Relaxed surfaces of SnHg8Se8Cd15S16 (P1)

Miller indices refer to the conventional cell with roughly a = 12.6 Å, b = 10.1 Å, c = 10.0 Å, alpha = 93.3°, beta = 89.5°, gamma = 90.0°. A slab's termination, or an adsorbate's site, needn't be the most stable one. Unless it was free, the lattice is the bulk crystal's, which may come from another functional.

A (1-11) slab (30 Cd, 16 Hg, 32 S, 16 Se and 2 Sn atoms), relaxed in r2SCAN+rVV10 with the first 32 atoms held:
96
Lattice="13.8166 0 0 -6.5715 14.4352 0 0 0 25.0974" pbc="T T F"
S 9.529 6.61 11.192
Hg 3.556 4.163 11.342
Hg 10.387 4.208 11.268
Se 6.216 4.16 11.426
Cd 7.018 6.667 11.377
Se -0.74 4.292 11.461
S 2.847 6.627 11.485
Cd 0.316 6.723 11.532
Se 6.537 11.423 11.508
Se -0.54 11.506 11.509
Hg 3.896 11.529 11.535
S -3.881 13.802 11.509
Cd 0.495 13.933 11.503
S 3.03 13.928 11.494
Cd 7.401 13.931 11.504
Hg -3.209 11.311 11.555
Se 2.697 2.966 13.543
Cd 3.618 0.495 13.584
S 6.156 0.572 13.614
Cd 10.504 0.566 13.61
S 13.046 0.57 13.608
Se 9.687 3.082 13.61
Sn -2.983 7.155 13.559
Cd 3.748 7.697 13.6
S 6.296 7.678 13.593
S -0.375 7.956 13.631
Se -3.89 9.818 13.645
Hg 0.016 3.003 13.663
Hg 7.035 2.981 13.677
Hg 7.219 10.045 13.699
Se 3.085 10.236 13.695
Hg 0.467 10.375 13.667
Se 9.802 6.807 6.982
Sn 3.688 11.143 7.024
Se 2.837 6.867 7.135
Se -3.886 13.978 7.123
S -0.681 4.076 7.188
S 6.212 4.082 7.169
S -0.473 11.239 7.237
Se 3.135 13.788 7.16
S 6.244 11.327 7.258
Hg 7.454 6.129 7.687
Cd 3.909 4.635 7.813
Cd 10.797 4.569 7.762
Hg 0.478 6.143 7.778
Cd -2.789 11.77 7.842
Hg 0.71 13.319 7.817
Hg 7.559 13.315 7.784
Cd 7.057 2.909 9.229
S 9.625 2.897 9.224
Cd 0.131 2.98 9.308
S 2.7 2.972 9.273
S 6.204 7.796 9.284
Cd -3.188 7.862 9.264
Cd 7.167 10.126 9.272
Cd 10.556 0.49 9.363
Cd 3.554 0.554 9.403
S 6.129 0.551 9.385
S 13.083 0.602 9.426
S -0.63 7.815 9.438
Cd 3.646 7.911 9.421
S -4.069 10.243 9.362
Cd 0.35 10.161 9.374
S 2.928 10.36 9.438
S -3.881 13.77 15.629
Cd 7.38 13.763 15.648
Cd 3.606 4.216 15.722
S 6.172 4.185 15.749
S -0.762 4.277 15.737
Cd 7.154 6.539 15.723
Cd 0.332 6.596 15.655
S 2.883 6.644 15.73
Cd -3.094 11.355 15.713
S 6.457 11.379 15.744
Cd 0.459 13.802 15.698
S 3.023 13.903 15.7
S -0.53 11.447 15.766
Cd 10.464 4.349 15.868
Cd 3.9 11.539 15.875
S 9.685 6.757 15.994
Cd 0.412 2.616 17.206
Hg 3.873 0.982 17.264
Hg 10.822 1.11 17.341
Cd 7.309 2.58 17.299
Cd 7.551 9.746 17.323
Cd 0.659 9.843 17.268
Hg 4.058 8.318 17.363
Hg -2.701 8.436 17.56
S 2.742 3.087 17.806
Se 13.179 0.386 17.94
S 9.619 3.147 17.914
S 2.95 10.42 17.928
S -3.989 10.452 17.909
Se 6.234 0.366 18.005
Se -0.378 7.599 18.008
Se 6.395 7.579 18.031

A (11-1) slab (30 Cd, 16 Hg, 32 S, 16 Se and 2 Sn atoms), relaxed in r2SCAN+rVV10 with the first 32 atoms held:
96
Lattice="13.8166 0 0 -6.7046 14.5999 0 0 0 25.0954" pbc="T T F"
Se 6.031 3.187 11.432
Hg 10.468 3.221 11.425
Hg 3.412 10.237 11.384
Se 6.102 10.447 11.405
Cd 0.086 0.615 11.452
S 2.614 0.671 11.495
Cd 6.821 0.68 11.535
S 9.342 0.914 11.541
Se -0.708 3.145 11.504
Cd 0.154 7.873 11.486
S 9.559 7.886 11.488
Cd 7.011 7.972 11.475
Hg -3.419 10.28 11.459
Se -0.759 10.351 11.503
Hg 3.363 3.131 11.624
S 2.69 7.802 11.554
Hg 7.039 4.508 13.48
Se 2.713 11.721 13.517
Cd -3.29 14.044 13.55
S 6.069 14.155 13.471
Cd 3.523 14.253 13.547
Se 9.657 4.464 13.614
S -0.766 6.817 13.602
S 6.097 6.889 13.582
Se -4.278 11.605 13.585
Hg 0.06 11.729 13.638
Hg 6.858 11.728 13.612
S -0.76 14.154 13.624
Cd 3.568 6.724 13.694
Cd 10.513 6.948 13.659
Hg -0.026 4.373 13.782
Se 2.682 4.215 13.953
Se 2.921 0.488 7.095
Se 2.778 7.57 7.114
Se 9.705 7.732 7.148
S -0.8 10.561 7.174
S 6.151 10.582 7.24
S 6.284 3.144 7.274
S -0.811 3.313 7.258
Hg 0.649 1.423 7.564
Hg 0.526 8.592 7.614
Se 9.782 0.189 7.663
Hg 7.396 8.56 7.741
Cd 3.898 9.795 7.764
Cd -3.082 9.969 7.852
Hg 7.422 1.11 7.975
Cd 3.971 2.682 7.969
Cd 10.849 2.49 8.082
S 2.543 11.306 9.228
S 6.46 14.282 9.22
S 9.601 4.328 9.3
Cd 0.096 4.484 9.319
Cd 7.042 4.463 9.3
Cd 0.018 11.637 9.315
Cd 7.051 11.811 9.287
S 2.668 4.266 9.429
Cd 10.553 6.697 9.441
S 6.156 6.831 9.367
S -0.725 6.863 9.351
S -4.202 11.616 9.377
Cd -3.253 13.991 9.445
Cd 3.604 6.646 9.467
S -0.684 14.055 9.472
Sn 3.908 13.64 10.01
S 2.24 0.386 15.585
Cd -0.275 0.677 15.612
Cd 6.928 0.853 15.635
S 6.263 3.324 15.617
Cd 0.098 8.096 15.645
Cd 6.983 8.117 15.636
S 9.467 0.648 15.744
S 2.653 8.004 15.676
S 9.542 7.991 15.728
Cd 3.499 10.392 15.695
S -0.851 10.468 15.681
S 6.072 10.507 15.718
S -0.958 3.135 15.804
Cd 10.262 3.055 15.807
Cd -3.418 10.371 15.789
Sn 3.616 2.731 16.191
Cd 0.223 4.805 17.244
Cd 7.323 4.888 17.24
Cd 0.29 12.13 17.174
Cd 7.321 12.086 17.241
Hg -3.1 13.559 17.247
Hg 10.74 6.301 17.355
Hg 3.83 6.374 17.354
Hg 3.883 13.436 17.421
S 2.567 11.456 17.802
S 9.584 4.24 17.937
Se -0.734 7.083 17.939
Se 6.191 7.08 17.943
S -4.22 11.472 17.911
Se -0.76 14.364 17.859
S 2.535 4.401 17.968
Se 6.184 14.288 17.968

A (01-1) slab (30 Cd, 16 Hg, 32 S, 16 Se and 2 Sn atoms), relaxed in r2SCAN+rVV10 with the first 48 atoms held:
96
Lattice="12.5447 0 0 -0.2977 13.8134 0 0 0 26.9345" pbc="T T F"
S 8.084 11.439 10.668
Cd 8.47 0.14 10.798
S 4.116 4.347 10.862
S 8.402 4.309 10.911
Hg 0.141 6.783 10.895
Cd 8.453 6.843 10.904
Cd 4.141 6.897 10.894
S 3.863 11.213 10.877
Cd 3.903 13.75 10.854
Se 0.092 4.163 10.989
Hg 0.018 0.027 11.089
Se 12.101 11.128 11.158
Hg 6.071 10.538 11.95
Hg 6.22 3.554 12.037
Se 6.317 0.895 12.11
S 10.564 7.579 12.088
Se 6.299 7.852 12.074
S 2.208 0.814 12.157
S 10.449 0.904 12.197
Cd 10.414 3.452 12.193
S 2.13 7.768 12.176
Cd 1.877 10.292 12.19
Cd 2.238 3.352 12.272
Sn 9.781 10.171 12.433
Se 6.284 4.414 14.54
Cd 10.425 6.845 14.502
Cd 2.206 6.868 14.54
S 2.104 11.238 14.533
Se 6.271 11.242 14.54
Cd 2.058 13.773 14.538
Hg 6.458 0.079 14.649
Cd 10.585 0.112 14.606
S 2.152 4.332 14.61
S 10.507 4.318 14.567
Hg 6.319 7.096 14.625
S 10.541 11.409 14.729
Cd 8.433 3.472 15.731
S 8.473 7.932 15.719
Se 0.244 0.949 15.772
S 4.332 0.912 15.814
Cd 4.195 3.448 15.827
Se 0.027 7.685 15.813
S 4.177 7.837 15.81
Hg 0.075 10.328 15.783
Cd 4.12 10.378 15.814
Cd 8.465 10.479 15.834
S 8.546 0.944 15.85
Hg 0.042 3.614 15.911
Se 6.002 10.998 6.955
S 2.149 4.136 7.105
Se 6.272 4.117 7.055
S 10.424 4.22 7.149
S 10.242 11.073 7.102
S 1.854 11.066 7.239
Cd 2.152 6.449 7.811
Hg 6.117 13.342 7.842
Cd 10.192 13.38 7.831
Hg 6.278 6.472 7.912
Cd 10.411 6.534 7.866
Cd 1.929 13.393 7.89
Hg 0.01 3.658 8.323
Cd 8.162 10.374 8.33
S 8.45 0.914 8.385
Se 0.033 7.817 8.442
S 4.295 0.837 8.484
Se 0.07 0.868 8.543
Cd 4.15 3.425 8.458
Cd 8.406 3.509 8.467
S 4.162 7.758 8.5
S 8.344 7.789 8.529
Cd 3.934 10.346 8.454
Hg 12.274 10.613 8.516
S 8.543 4.351 18.133
Cd 8.433 6.956 18.106
Cd 4.312 0.092 18.247
S 4.271 4.376 18.2
Cd 4.18 6.971 18.217
S 4.17 11.303 18.185
S 8.326 11.347 18.226
Cd 8.521 0.14 18.267
Se -0.003 11.382 18.292
Hg 0.186 0.39 18.385
Se -0.003 4.385 18.422
Hg 0.031 7.2 18.538
Hg 6.415 3.14 18.792
Hg 6.255 9.983 18.784
Cd 10.392 10.06 18.844
Cd 2.232 3.13 18.929
Cd 2.124 10.041 18.894
S 10.558 1.023 19.452
S 10.367 7.736 19.54
S 2.32 0.806 19.624
Se 6.34 7.607 19.579
S 2.213 7.723 19.603
Se 6.413 0.786 19.691
Sn 10.376 3.502 19.888
